Relaxed point defects in Ti2S (Pnnm)

Each is one defect in a periodic cell, named by the atoms that it adds and removes. Nearby atoms may have rearranged, and its site needn't be the most stable one. Unless it was free, the lattice is the bulk crystal's, which may come from another functional.

One interstitial He atom (HeS24Ti48), relaxed in r2SCAN with the lattice free:
73
Lattice="0 0 6.6387 11.3668 0.0531 0 0.0655 14.023 -16.5969" pbc="T T T"
Ti 6.73 12.97 -14.937
Ti 1.734 13.696 -14.922
S 2.148 11.912 -13.277
Ti 11.058 12.501 -13.277
S 8.511 12.82 -13.277
Ti 4.361 12.975 -13.277
Ti 1.059 10.397 -11.619
Ti 9.254 11.148 -11.616
S 4.972 11.183 -11.618
Ti 6.73 12.97 -11.618
Ti 1.734 13.696 -11.633
S 10.661 9.944 -9.958
Ti 3.587 9.965 -9.958
Ti 6.737 10.67 -9.958
S 2.142 11.915 -9.958
Ti 11.06 12.511 -9.958
S 8.511 12.826 -9.958
Ti 4.355 12.962 -9.958
Ti 10.055 8.148 -8.301
S 2.829 8.311 -8.296
Ti 5.387 8.617 -8.293
S 7.837 9.162 -8.299
Ti 1.059 10.397 -8.297
Ti 9.254 11.148 -8.301
S 4.972 11.183 -8.299
Ti 10.371 5.948 -6.639
Ti 3.974 6.779 -6.639
Ti 7.465 7.361 -6.639
Ti 1.063 8.105 -6.639
S 10.657 9.941 -6.639
Ti 3.59 9.965 -6.639
Ti 6.737 10.673 -6.639
Ti 6.085 5.532 -4.983
S 8.606 5.833 -4.977
Ti 1.374 5.888 -5
Ti 10.055 8.148 -4.977
S 2.829 8.311 -4.982
Ti 5.387 8.617 -4.984
S 7.837 9.162 -4.979
S 3.628 5.018 -4.919
Ti 4.759 3.518 -3.319
S 0.743 4.108 -3.319
Ti 7.893 4.154 -3.319
Ti 10.38 5.945 -3.319
Ti 3.99 6.812 -3.319
Ti 7.453 7.364 -3.319
Ti 1.063 8.103 -3.319
Ti 2.15 2.894 -1.768
S 6.499 2.949 -1.668
Ti 10.37 3.632 -1.662
S 3.628 5.018 -1.72
Ti 6.085 5.532 -1.656
S 8.606 5.833 -1.662
Ti 1.374 5.888 -1.639
S 2.811 1.099 0
Ti 7.031 1.151 0
Ti 0.327 1.544 0
S 9.259 2.128 0
He 3.028 3.495 0
Ti 4.882 3.628 0
S 0.724 4.106 0
Ti 7.912 4.15 0
Ti 4.647 1.21 1.63
Ti 9.615 0.323 1.662
S 6.499 2.949 1.668
Ti 10.37 3.632 1.662
Ti 2.15 2.894 1.768
Ti 7.02 1.138 3.319
S 2.867 1.154 3.319
Ti 0.32 1.529 3.319
S 9.246 2.124 3.319
Ti 9.615 0.323 4.977
Ti 4.647 1.21 5.009

One interstitial C atom (CS36Ti72), relaxed in r2SCAN with the lattice free:
109
Lattice="0 0 9.9602 11.365 0.0049 0 0.0059 13.9722 0" pbc="T T T"
Ti 0.33 1.478 0.099
Ti 11.045 12.497 0.099
C 0.002 -0.001 1.654
Ti 9.407 0.319 1.654
Ti 4.7 1.102 1.654
Ti 2.191 2.921 1.654
S 6.431 2.893 1.654
Ti 10.349 3.607 1.654
S 3.575 4.909 1.654
Ti 6.025 5.452 1.654
S 8.576 5.749 1.654
Ti 1.351 5.898 1.654
Ti 10.024 8.078 1.654
S 2.799 8.226 1.654
Ti 5.35 8.523 1.654
S 7.8 9.066 1.654
Ti 1.026 10.369 1.654
S 4.944 11.083 1.654
Ti 9.183 11.054 1.654
Ti 6.674 12.873 1.654
Ti 1.968 13.656 1.654
Ti 0.33 1.478 3.21
Ti 11.045 12.497 3.21
Ti 7.008 1.089 3.348
S 2.908 1.25 3.326
S 9.246 2.094 3.337
Ti 4.677 3.408 3.32
S 0.756 4.091 3.313
Ti 7.835 4.08 3.31
Ti 10.354 5.878 3.312
Ti 3.948 6.707 3.316
Ti 7.427 7.268 3.316
Ti 1.021 8.097 3.312
Ti 3.54 9.895 3.31
S 10.619 9.884 3.313
Ti 6.698 10.567 3.32
S 2.129 11.881 3.337
S 8.467 12.725 3.326
Ti 4.367 12.886 3.348
Ti 9.612 0.273 4.986
Ti 4.674 1.116 4.99
Ti 2.157 2.911 4.976
S 6.435 2.894 4.98
Ti 10.358 3.592 4.978
S 3.57 4.905 4.977
Ti 6.028 5.449 4.975
S 8.578 5.745 4.973
Ti 1.351 5.902 4.974
Ti 10.024 8.074 4.974
S 2.797 8.231 4.973
Ti 5.347 8.526 4.975
S 7.804 9.07 4.977
Ti 1.017 10.383 4.978
S 4.94 11.081 4.98
Ti 9.217 11.064 4.976
Ti 6.701 12.859 4.99
Ti 1.763 13.702 4.986
Ti 7.041 1.097 6.634
S 2.891 1.24 6.634
Ti 0.351 1.532 6.634
S 9.265 2.091 6.634
Ti 4.678 3.414 6.634
S 0.759 4.101 6.634
Ti 7.842 4.079 6.634
Ti 10.353 5.877 6.634
Ti 3.946 6.709 6.634
Ti 7.429 7.266 6.634
Ti 1.022 8.098 6.634
Ti 3.532 9.896 6.634
S 10.616 9.875 6.634
Ti 6.697 10.561 6.634
S 2.11 11.884 6.634
Ti 11.024 12.443 6.634
S 8.484 12.735 6.634
Ti 4.334 12.878 6.634
Ti 9.612 0.273 8.283
Ti 4.674 1.116 8.279
Ti 2.157 2.911 8.293
S 6.435 2.894 8.289
Ti 10.358 3.592 8.291
S 3.57 4.905 8.292
Ti 6.028 5.449 8.294
S 8.578 5.745 8.296
Ti 1.351 5.902 8.295
Ti 10.024 8.074 8.295
S 2.797 8.231 8.296
Ti 5.347 8.526 8.294
S 7.804 9.07 8.292
Ti 1.017 10.383 8.291
S 4.94 11.081 8.289
Ti 9.217 11.064 8.293
Ti 6.701 12.859 8.279
Ti 1.763 13.702 8.283
Ti 7.008 1.089 9.921
S 2.908 1.25 9.943
S 9.246 2.094 9.932
Ti 4.677 3.408 9.949
Ti 6.698 10.567 9.949
S 2.129 11.881 9.932
S 8.467 12.725 9.943
Ti 4.367 12.886 9.921
S 0.756 4.091 9.956
Ti 7.835 4.08 9.959
Ti 10.354 5.878 9.957
Ti 3.948 6.707 9.953
Ti 7.427 7.268 9.953
Ti 1.021 8.097 9.957
Ti 3.54 9.895 9.959
S 10.619 9.884 9.956

One interstitial N atom (NS36Ti72), relaxed in r2SCAN with the lattice free:
109
Lattice="0 0 9.9574 11.3605 0.0073 0 0.009 13.9627 0" pbc="T T T"
Ti 7.839 4.075 0.001
Ti 3.535 9.893 0.001
Ti 0.335 1.467 0.111
Ti 11.038 12.502 0.111
N 0.002 -0.001 1.654
Ti 9.427 0.295 1.654
Ti 4.692 1.105 1.654
Ti 2.191 2.918 1.654
S 6.432 2.888 1.654
Ti 10.353 3.602 1.654
S 3.576 4.906 1.654
Ti 6.025 5.449 1.654
S 8.573 5.748 1.654
Ti 1.353 5.896 1.654
Ti 10.02 8.072 1.654
S 2.8 8.22 1.654
Ti 5.348 8.519 1.654
S 7.797 9.062 1.654
Ti 1.02 10.366 1.654
S 4.941 11.08 1.654
Ti 9.182 11.05 1.654
Ti 6.682 12.863 1.654
Ti 1.946 13.673 1.654
Ti 0.335 1.467 3.197
Ti 11.038 12.502 3.197
Ti 7.013 1.085 3.341
S 2.91 1.253 3.324
S 9.249 2.089 3.33
Ti 4.679 3.405 3.318
S 0.759 4.087 3.312
Ti 7.839 4.075 3.307
Ti 10.352 5.873 3.311
Ti 3.95 6.703 3.315
Ti 7.424 7.265 3.315
Ti 1.022 8.095 3.311
Ti 3.535 9.893 3.307
S 10.615 9.882 3.312
Ti 6.695 10.563 3.318
S 2.124 11.879 3.33
S 8.463 12.715 3.324
Ti 4.361 12.883 3.341
Ti 9.613 0.27 4.977
Ti 4.672 1.116 4.987
Ti 2.156 2.906 4.973
S 6.437 2.889 4.977
Ti 10.359 3.581 4.973
S 3.571 4.902 4.975
Ti 6.027 5.444 4.975
S 8.576 5.74 4.971
Ti 1.351 5.898 4.972
Ti 10.022 8.07 4.972
S 2.798 8.228 4.971
Ti 5.346 8.524 4.975
S 7.803 9.067 4.975
Ti 1.015 10.387 4.973
S 4.937 11.079 4.977
Ti 9.217 11.062 4.973
Ti 6.701 12.852 4.987
Ti 1.76 13.698 4.977
Ti 7.039 1.096 6.633
S 2.889 1.237 6.633
Ti 0.351 1.526 6.633
S 9.263 2.085 6.633
Ti 4.679 3.411 6.633
S 0.76 4.094 6.633
Ti 7.842 4.074 6.633
Ti 10.351 5.873 6.633
Ti 3.948 6.705 6.633
Ti 7.426 7.263 6.633
Ti 1.023 8.096 6.633
Ti 3.532 9.894 6.633
S 10.614 9.874 6.633
Ti 6.694 10.557 6.633
S 2.11 11.883 6.633
Ti 11.022 12.443 6.633
S 8.485 12.731 6.633
Ti 4.335 12.872 6.633
Ti 9.613 0.27 8.288
Ti 4.672 1.116 8.278
Ti 2.156 2.906 8.292
S 6.437 2.889 8.289
Ti 10.359 3.581 8.292
S 3.571 4.902 8.29
Ti 6.027 5.444 8.291
S 8.576 5.74 8.294
Ti 1.351 5.898 8.293
Ti 10.022 8.07 8.293
S 2.798 8.228 8.294
Ti 5.346 8.524 8.291
S 7.803 9.067 8.29
Ti 1.015 10.387 8.292
S 4.937 11.079 8.289
Ti 9.217 11.062 8.292
Ti 6.701 12.852 8.278
Ti 1.76 13.698 8.288
Ti 7.013 1.085 9.925
S 2.91 1.253 9.941
S 9.249 2.089 9.935
Ti 4.679 3.405 9.948
Ti 3.95 6.703 9.95
Ti 7.424 7.265 9.95
Ti 6.695 10.563 9.948
S 2.124 11.879 9.935
S 8.463 12.715 9.941
Ti 4.361 12.883 9.925
S 0.759 4.087 9.953
Ti 10.352 5.873 9.954
Ti 1.022 8.095 9.954
S 10.615 9.882 9.953

One interstitial O atom (OS36Ti72), relaxed in r2SCAN with the lattice free:
109
Lattice="0 0 9.9562 11.3614 0.0126 0 0.0155 13.9594 0" pbc="T T T"
Ti 7.845 4.073 0
Ti 3.536 9.897 0
Ti 0.35 1.478 0.091
Ti 11.03 12.492 0.091
O 0.002 -0.001 1.654
Ti 9.4 0.259 1.654
Ti 4.689 1.11 1.654
Ti 2.19 2.918 1.654
S 6.436 2.887 1.654
Ti 10.364 3.598 1.654
S 3.581 4.907 1.654
Ti 6.03 5.449 1.654
S 8.576 5.748 1.654
Ti 1.357 5.896 1.654
Ti 10.024 8.074 1.654
S 2.804 8.222 1.654
Ti 5.351 8.521 1.654
S 7.8 9.063 1.654
Ti 1.017 10.372 1.654
S 4.945 11.083 1.654
Ti 9.19 11.052 1.654
Ti 6.691 12.86 1.654
Ti 1.981 13.711 1.654
Ti 0.35 1.478 3.216
Ti 11.03 12.492 3.216
Ti 7.021 1.085 3.331
S 2.926 1.266 3.331
S 9.256 2.089 3.322
Ti 4.682 3.402 3.316
S 0.763 4.088 3.312
Ti 7.845 4.073 3.307
Ti 10.355 5.875 3.311
Ti 3.956 6.704 3.315
Ti 7.425 7.266 3.315
Ti 1.026 8.095 3.311
Ti 3.536 9.897 3.307
S 10.618 9.882 3.312
Ti 6.699 10.568 3.316
S 2.124 11.881 3.322
S 8.455 12.705 3.331
Ti 4.36 12.885 3.331
Ti 9.614 0.269 4.968
Ti 4.679 1.119 4.988
Ti 2.16 2.909 4.975
S 6.443 2.89 4.974
Ti 10.365 3.577 4.969
S 3.575 4.903 4.974
Ti 6.031 5.444 4.975
S 8.579 5.741 4.971
Ti 1.354 5.897 4.971
Ti 10.027 8.073 4.971
S 2.802 8.229 4.971
Ti 5.349 8.526 4.975
S 7.806 9.067 4.974
Ti 1.016 10.393 4.969
S 4.938 11.08 4.974
Ti 9.221 11.061 4.975
Ti 6.702 12.851 4.988
Ti 1.767 13.701 4.968
Ti 7.041 1.097 6.632
S 2.891 1.237 6.632
Ti 0.352 1.523 6.632
S 9.266 2.083 6.632
Ti 4.685 3.414 6.632
S 0.761 4.093 6.632
Ti 7.846 4.074 6.632
Ti 10.354 5.875 6.632
Ti 3.954 6.706 6.632
Ti 7.427 7.264 6.632
Ti 1.027 8.095 6.632
Ti 3.534 9.897 6.632
S 10.62 9.877 6.632
Ti 6.696 10.556 6.632
S 2.114 11.887 6.632
Ti 11.029 12.447 6.632
S 8.49 12.733 6.632
Ti 4.34 12.873 6.632
Ti 9.614 0.269 8.295
Ti 4.679 1.119 8.275
Ti 2.16 2.909 8.289
S 6.443 2.89 8.289
Ti 10.365 3.577 8.295
S 3.575 4.903 8.29
Ti 6.031 5.444 8.289
S 8.579 5.741 8.293
Ti 1.354 5.897 8.293
Ti 10.027 8.073 8.293
S 2.802 8.229 8.293
Ti 5.349 8.526 8.289
S 7.806 9.067 8.29
Ti 1.016 10.393 8.295
S 4.938 11.08 8.289
Ti 9.221 11.061 8.289
Ti 6.702 12.851 8.275
Ti 1.767 13.701 8.295
Ti 7.021 1.085 9.932
S 2.926 1.266 9.933
S 9.256 2.089 9.941
Ti 4.682 3.402 9.947
Ti 3.956 6.704 9.948
Ti 7.425 7.266 9.948
Ti 6.699 10.568 9.947
S 2.124 11.881 9.941
S 8.455 12.705 9.933
Ti 4.36 12.885 9.932
S 0.763 4.088 9.951
Ti 10.355 5.875 9.953
Ti 1.026 8.095 9.953
S 10.618 9.882 9.951

One interstitial H atom (HS36Ti72), relaxed in r2SCAN with the lattice free:
109
Lattice="0 0 9.9478 11.3387 0.0039 0 0.0048 13.993 0" pbc="T T T"
S 0.753 4.116 -0.001
Ti 7.816 4.08 0
Ti 10.323 5.888 0.001
Ti 3.935 6.717 0
Ti 7.401 7.278 0
Ti 1.014 8.107 0.001
Ti 3.521 9.915 0
S 10.584 9.879 -0.001
Ti 9.558 0.279 1.643
Ti 1.778 13.716 1.643
Ti 4.654 1.112 1.658
Ti 2.151 2.918 1.656
S 6.419 2.886 1.658
Ti 10.337 3.584 1.657
S 3.562 4.911 1.658
Ti 6.009 5.453 1.658
S 8.548 5.754 1.658
Ti 1.342 5.907 1.658
Ti 9.994 8.088 1.658
S 2.788 8.241 1.658
Ti 5.328 8.542 1.658
S 7.774 9.084 1.658
Ti 0.999 10.411 1.657
S 4.917 11.109 1.658
Ti 9.186 11.077 1.656
Ti 6.682 12.882 1.658
H 11.335 0.003 2.203
Ti 7.012 1.087 3.314
S 2.883 1.249 3.319
Ti 0.341 1.554 3.314
S 9.231 2.085 3.32
Ti 4.664 3.411 3.316
S 0.753 4.111 3.318
Ti 7.819 4.078 3.315
Ti 10.323 5.887 3.315
Ti 3.935 6.718 3.315
Ti 7.401 7.277 3.315
Ti 1.014 8.108 3.315
Ti 3.518 9.917 3.315
S 10.584 9.884 3.318
Ti 6.673 10.584 3.316
S 2.106 11.91 3.32
Ti 10.996 12.441 3.314
S 8.453 12.746 3.319
Ti 4.324 12.908 3.314
Ti 9.59 0.276 4.99
Ti 4.655 1.113 4.975
Ti 2.152 2.918 4.978
S 6.42 2.887 4.973
Ti 10.332 3.587 4.973
S 3.562 4.912 4.973
Ti 6.009 5.452 4.973
S 8.549 5.753 4.973
Ti 1.342 5.908 4.973
Ti 9.995 8.087 4.973
S 2.787 8.242 4.973
Ti 5.327 8.543 4.973
S 7.774 9.083 4.973
Ti 1.004 10.408 4.973
S 4.916 11.108 4.973
Ti 9.184 11.077 4.978
Ti 6.681 12.882 4.975
Ti 1.746 13.719 4.99
Ti 7.012 1.09 6.632
S 2.883 1.244 6.633
Ti 0.34 1.545 6.634
S 9.231 2.09 6.636
Ti 4.662 3.411 6.631
S 0.752 4.112 6.632
Ti 7.817 4.08 6.631
Ti 10.324 5.888 6.631
Ti 3.935 6.718 6.632
Ti 7.401 7.277 6.632
Ti 1.013 8.107 6.631
Ti 3.519 9.915 6.631
S 10.585 9.883 6.632
Ti 6.674 10.584 6.631
S 2.106 11.905 6.636
Ti 10.996 12.45 6.634
S 8.454 12.751 6.633
Ti 4.325 12.905 6.632
Ti 9.596 0.279 8.292
Ti 4.656 1.113 8.287
Ti 2.15 2.919 8.288
S 6.419 2.888 8.289
Ti 10.336 3.588 8.29
S 3.563 4.912 8.29
Ti 6.01 5.453 8.289
S 8.549 5.754 8.29
Ti 1.342 5.909 8.29
Ti 9.994 8.086 8.29
S 2.787 8.241 8.29
Ti 5.327 8.542 8.289
S 7.774 9.083 8.29
Ti 1.001 10.407 8.29
S 4.918 11.107 8.289
Ti 9.187 11.076 8.288
Ti 6.68 12.882 8.287
Ti 1.741 13.716 8.292
Ti 7.009 1.088 9.946
S 2.888 1.249 9.944
Ti 0.343 1.559 9.933
S 9.228 2.091 9.942
Ti 4.662 3.409 9.946
Ti 6.674 10.586 9.946
S 2.109 11.904 9.942
Ti 10.993 12.436 9.933
S 8.448 12.746 9.944
Ti 4.328 12.907 9.946

One interstitial B atom (BS36Ti72), relaxed in r2SCAN with the lattice free:
109
Lattice="0 0 9.9617 11.3741 0.0001 0 0 13.9839 0" pbc="T T T"
Ti 0.33 1.508 0.058
Ti 11.048 12.474 0.058
B 0.002 -0.001 1.655
Ti 9.361 0.334 1.655
Ti 4.708 1.099 1.655
Ti 2.183 2.92 1.655
S 6.43 2.896 1.655
Ti 10.351 3.597 1.655
S 3.572 4.91 1.655
Ti 6.024 5.456 1.655
S 8.577 5.751 1.655
Ti 1.348 5.899 1.655
Ti 10.03 8.083 1.655
S 2.801 8.231 1.655
Ti 5.354 8.526 1.655
S 7.806 9.072 1.655
Ti 1.027 10.385 1.655
S 4.948 11.086 1.655
Ti 9.195 11.062 1.655
Ti 6.67 12.883 1.655
Ti 2.017 13.648 1.655
S 2.915 1.251 3.331
Ti 0.33 1.508 3.251
S 9.242 2.099 3.344
Ti 4.673 3.409 3.321
S 0.751 4.099 3.313
Ti 7.832 4.085 3.315
Ti 10.358 5.881 3.311
Ti 3.948 6.71 3.316
Ti 7.43 7.272 3.316
Ti 1.02 8.101 3.311
Ti 3.546 9.897 3.315
S 10.627 9.883 3.313
Ti 6.705 10.573 3.321
S 2.136 11.883 3.344
Ti 11.048 12.474 3.251
S 8.463 12.731 3.331
Ti 7.004 1.093 3.351
Ti 4.374 12.889 3.351
Ti 9.614 0.276 4.99
Ti 4.679 1.116 4.993
Ti 2.157 2.917 4.981
S 6.435 2.899 4.983
Ti 10.36 3.6 4.982
S 3.571 4.909 4.978
Ti 6.028 5.455 4.976
S 8.582 5.749 4.974
Ti 1.35 5.906 4.973
Ti 10.028 8.076 4.973
S 2.796 8.233 4.974
Ti 5.35 8.527 4.976
S 7.807 9.073 4.978
Ti 1.018 10.382 4.982
S 4.943 11.083 4.983
Ti 9.221 11.065 4.981
Ti 6.699 12.866 4.993
Ti 1.765 13.706 4.99
Ti 7.045 1.097 6.636
S 2.894 1.243 6.636
Ti 0.348 1.538 6.636
S 9.267 2.096 6.636
Ti 4.677 3.417 6.636
S 0.756 4.109 6.636
Ti 7.844 4.083 6.636
Ti 10.358 5.88 6.636
Ti 3.946 6.713 6.636
Ti 7.432 7.269 6.636
Ti 1.02 8.102 6.636
Ti 3.534 9.899 6.636
S 10.622 9.873 6.636
Ti 6.701 10.565 6.636
S 2.111 11.886 6.636
Ti 11.03 12.444 6.636
S 8.484 12.739 6.636
Ti 4.333 12.885 6.636
Ti 9.614 0.276 8.281
Ti 4.679 1.116 8.278
Ti 2.157 2.917 8.29
S 6.435 2.899 8.288
Ti 10.36 3.6 8.289
S 3.571 4.909 8.293
Ti 6.028 5.455 8.295
S 8.582 5.749 8.297
Ti 1.35 5.906 8.298
Ti 10.028 8.076 8.298
S 2.796 8.233 8.297
Ti 5.35 8.527 8.295
S 7.807 9.073 8.293
Ti 1.018 10.382 8.289
S 4.943 11.083 8.288
Ti 9.221 11.065 8.29
Ti 6.699 12.866 8.278
Ti 1.765 13.706 8.281
Ti 7.004 1.093 9.92
S 2.915 1.251 9.94
S 9.242 2.099 9.927
Ti 4.673 3.409 9.95
Ti 6.705 10.573 9.95
S 2.136 11.883 9.927
S 8.463 12.731 9.94
Ti 4.374 12.889 9.92
S 0.751 4.099 9.958
Ti 7.832 4.085 9.956
Ti 10.358 5.881 9.96
Ti 3.948 6.71 9.955
Ti 7.43 7.272 9.955
Ti 1.02 8.101 9.96
Ti 3.546 9.897 9.956
S 10.627 9.883 9.958

One interstitial P atom (PS36Ti72, net moment 1.3 μB), relaxed in r2SCAN with the lattice free:
109
Lattice="0 0 9.9504 11.422 0.0508 0 0.0628 14.07 0" pbc="T T T"
S 2.829 1.29 0
Ti 7.344 1.436 0
Ti 0.384 1.582 0
S 9.479 2.224 0
Ti 4.733 3.497 0
S 0.79 4.159 0
Ti 7.923 4.183 0
Ti 10.431 5.976 0
Ti 3.98 6.765 0
Ti 7.484 7.348 0
Ti 1.033 8.137 0
Ti 3.54 9.931 0
S 10.674 9.954 0
Ti 6.731 10.616 0
S 1.984 11.889 0
Ti 11.079 12.531 0
Ti 4.12 12.677 0
S 8.635 12.823 0
P 5.763 14.092 0
Ti 9.675 0.319 1.657
Ti 4.648 1.187 1.681
Ti 2.193 2.964 1.683
S 6.482 2.982 1.676
Ti 10.459 3.697 1.685
S 3.609 4.966 1.662
Ti 6.082 5.518 1.665
S 8.649 5.832 1.668
Ti 1.38 5.95 1.668
Ti 10.084 8.163 1.668
S 2.815 8.281 1.668
Ti 5.382 8.596 1.665
S 7.854 9.147 1.662
Ti 1.005 10.417 1.685
S 4.982 11.132 1.676
Ti 9.271 11.149 1.683
Ti 6.816 12.926 1.681
Ti 1.788 13.795 1.657
Ti 7.083 1.121 3.333
S 2.866 1.233 3.333
Ti 0.344 1.562 3.323
S 9.314 2.156 3.313
Ti 4.722 3.481 3.333
S 0.789 4.141 3.329
Ti 7.906 4.157 3.333
Ti 10.428 5.97 3.33
Ti 3.986 6.763 3.319
Ti 7.477 7.35 3.319
Ti 1.035 8.144 3.33
Ti 3.557 9.956 3.333
S 10.675 9.973 3.329
Ti 6.742 10.633 3.333
S 2.15 11.957 3.313
Ti 11.119 12.551 3.323
S 8.598 12.88 3.333
Ti 4.38 12.992 3.333
Ti 9.672 0.332 4.975
Ti 4.684 1.139 4.975
Ti 2.197 2.94 4.975
S 6.494 2.931 4.975
Ti 10.437 3.655 4.975
S 3.606 4.956 4.975
Ti 6.077 5.513 4.975
S 8.631 5.838 4.975
Ti 1.378 5.951 4.975
Ti 10.086 8.163 4.975
S 2.833 8.275 4.975
Ti 5.386 8.601 4.975
S 7.857 9.157 4.975
Ti 1.027 10.458 4.975
S 4.97 11.183 4.975
Ti 9.267 11.173 4.975
Ti 6.78 12.974 4.975
Ti 1.791 13.782 4.975
Ti 7.083 1.121 6.618
S 2.866 1.233 6.618
Ti 0.344 1.562 6.628
S 9.314 2.156 6.638
Ti 4.722 3.481 6.617
S 0.789 4.141 6.622
Ti 7.906 4.157 6.618
Ti 10.428 5.97 6.62
Ti 3.986 6.763 6.632
Ti 7.477 7.35 6.632
Ti 1.035 8.144 6.62
Ti 3.557 9.956 6.618
S 10.675 9.973 6.622
Ti 6.742 10.633 6.617
S 2.15 11.957 6.638
Ti 11.119 12.551 6.628
S 8.598 12.88 6.618
Ti 4.38 12.992 6.618
Ti 9.675 0.319 8.294
Ti 4.648 1.187 8.27
Ti 2.193 2.964 8.267
S 6.482 2.982 8.275
Ti 10.459 3.697 8.266
S 3.609 4.966 8.289
Ti 6.082 5.518 8.286
S 8.649 5.832 8.283
Ti 1.38 5.95 8.283
Ti 10.084 8.163 8.283
S 2.815 8.281 8.283
Ti 5.382 8.596 8.286
S 7.854 9.147 8.289
Ti 1.005 10.417 8.266
S 4.982 11.132 8.275
Ti 9.271 11.149 8.267
Ti 6.816 12.926 8.269
Ti 1.788 13.795 8.294

One interstitial Ag atom (AgS36Ti72), relaxed in r2SCAN with the lattice free:
109
Lattice="0 0 9.9858 11.4267 -0.0794 0 -0.0982 14.077 0" pbc="T T T"
Ti 0.936 8.147 0.015
Ti 9.639 0.183 1.659
Ti 4.69 1.062 1.658
Ti 2.19 2.848 1.658
S 6.47 2.876 1.658
Ti 10.497 3.382 1.658
S 3.679 4.824 1.658
Ti 5.977 5.445 1.658
Ti 1.546 5.645 1.658
Ag 8.604 5.745 1.658
S 11.215 6.847 1.658
S 2.761 8.275 1.658
Ti 9.738 8.41 1.658
Ti 5.222 8.578 1.658
S 7.566 9.16 1.658
Ti 0.886 10.48 1.658
Ti 9.132 11.118 1.658
S 4.831 11.156 1.658
Ti 6.607 12.938 1.658
Ti 1.641 13.757 1.658
Ti 7.045 1.049 3.319
S 2.903 1.193 3.33
Ti 0.34 1.492 3.335
S 9.295 1.994 3.326
Ti 4.7 3.334 3.342
S 0.766 4.027 3.346
Ti 3.864 6.723 3.325
Ti 0.936 8.148 3.302
S 10.568 9.904 3.348
Ti 3.417 9.954 3.338
Ti 6.591 10.662 3.347
S 2.003 11.954 3.324
Ti 10.961 12.439 3.327
S 8.38 12.755 3.331
Ti 4.229 12.947 3.332
Ti 7.875 3.976 3.448
Ti 7.266 7.347 3.375
Ti 10.44 5.747 3.506
Ti 9.643 0.18 4.991
Ti 4.674 1.061 5.001
S 6.44 2.841 5.012
Ti 2.168 2.858 5.006
Ti 10.447 3.406 5.017
S 3.549 4.878 4.976
Ti 5.985 5.422 5.009
S 8.499 5.801 4.996
Ti 1.319 5.904 5.014
Ti 9.932 8.077 5.038
S 2.709 8.239 4.996
Ti 5.248 8.574 5.003
S 7.706 9.132 5.004
Ti 0.903 10.452 4.997
S 4.823 11.144 4.993
Ti 9.15 11.098 5.003
Ti 6.608 12.928 4.998
Ti 1.634 13.749 4.99
Ti 7.04 1.027 6.651
S 2.879 1.18 6.651
Ti 0.326 1.491 6.651
S 9.273 1.984 6.651
Ti 4.677 3.384 6.651
Ti 7.889 4.039 6.651
S 0.758 4.082 6.651
Ti 10.328 5.806 6.651
Ti 3.866 6.704 6.651
Ti 7.35 7.292 6.651
Ti 0.91 8.126 6.651
Ti 3.42 9.934 6.651
S 10.555 9.864 6.651
Ti 6.592 10.626 6.651
S 2.001 11.938 6.651
Ti 10.961 12.43 6.651
S 8.395 12.761 6.651
Ti 4.228 12.943 6.651
Ti 9.643 0.18 8.312
Ti 4.674 1.061 8.301
S 6.44 2.841 8.291
Ti 2.168 2.858 8.297
Ti 10.447 3.406 8.286
S 3.549 4.878 8.327
Ti 5.985 5.422 8.294
S 8.499 5.801 8.307
Ti 1.319 5.904 8.289
Ti 9.932 8.077 8.265
S 2.709 8.239 8.307
Ti 5.248 8.574 8.299
S 7.706 9.132 8.299
Ti 0.903 10.452 8.306
S 4.823 11.144 8.309
Ti 9.15 11.098 8.3
Ti 6.608 12.928 8.305
Ti 1.634 13.749 8.313
Ti 10.44 5.747 9.797
Ti 7.875 3.976 9.855
Ti 7.266 7.347 9.928
Ti 7.045 1.049 9.984
S 2.903 1.193 9.973
Ti 0.34 1.492 9.968
S 9.295 1.994 9.977
Ti 4.7 3.334 9.961
S 0.766 4.027 9.957
Ti 3.864 6.723 9.978
S 10.568 9.904 9.955
Ti 3.417 9.954 9.964
Ti 6.591 10.662 9.956
S 2.003 11.954 9.978
Ti 10.961 12.439 9.976
S 8.38 12.755 9.972
Ti 4.229 12.947 9.97
